Crystal record: CuScAlSe2Te2 (C2)

This crystal was modelled from HgGa2Se2Te2 (C2; itself a constructed crystal) by replacing 50% of the Ga by Al in an ordered pattern, then replacing Ga by Sc, then replacing Hg by Cu.

How was it computed?
VASP relaxed the cell in r2SCAN, with PBE PAW potentials (Al, Sc_sv, Cu, Se, Te), a 500 eV cutoff, Gaussian smearing of 0.1 eV. That geometry also served for the hybrid HSE06 (VASP). A copy was also relaxed with PBEsol (VASP).

Computing times, on virtual CPUs of a shared Intel Xeon server
Method | k-points | One run
r2SCAN (VASP) | 7×7×8 | not given
r2SCAN (GPAW) | 7×7×8 | 9.8 min on 8 CPUs
PBEsol (VASP) | 7×7×8 | not given
HSE06 (VASP) | 6×6×8 | not given
One run is the wall time to compute the 7-atom cell from scratch, at fixed geometry with those k-points, plus any analysis of its bands, orbitals and charges, which differs between methods. HSE06 (VASP) takes its exact exchange from every second k-point along each axis.

A machine-learned potential finds that this structure, once disturbed, distorts and gains at least 74 meV per atom. HSE06 tends to make a metal's bands too wide and its moments too large, so a GGA is often nearer to measurement. The density of states is a broadened average over interpolated bands, and can be 20% or more from the value at the Fermi level itself.

What does the calculation predict?
Property | r2SCAN | HSE06 | PBEsol
Formation energy (eV/atom) | −0.775 | n/a | −0.603
Volume per atom (Å³) | 27.96 | n/a | 25.89
Density of states at E_F (states/eV per atom) | 0.22 | 0.10 | 0.19

It has no band gap in r2SCAN, and the states at the Fermi level are mainly Te p and Cu d. It has none in HSE06 either.

What is known of its stability?
At 0 K, the machine-learned potential PET-MAD-S 1.6 finds it unstable against strain.

Where are the atoms?
data_CuScAlSe2Te2
_symmetry_space_group_name_H-M 'C2'
_symmetry_Int_Tables_number 5
_cell_length_a 7.413
_cell_length_b 12.518
_cell_length_c 5.545
_cell_angle_alpha 90
_cell_angle_beta 130.46
_cell_angle_gamma 90
loop_
_atom_site_label
_atom_site_fract_x
_atom_site_fract_y
_atom_site_fract_z
Al1 0 0.5071 0
Sc1 0 0.2194 0.5
Se1 0.2751 0.1273 0.0435
Te1 0.2696 0.3859 0.5132
Cu1 0 0.0102 0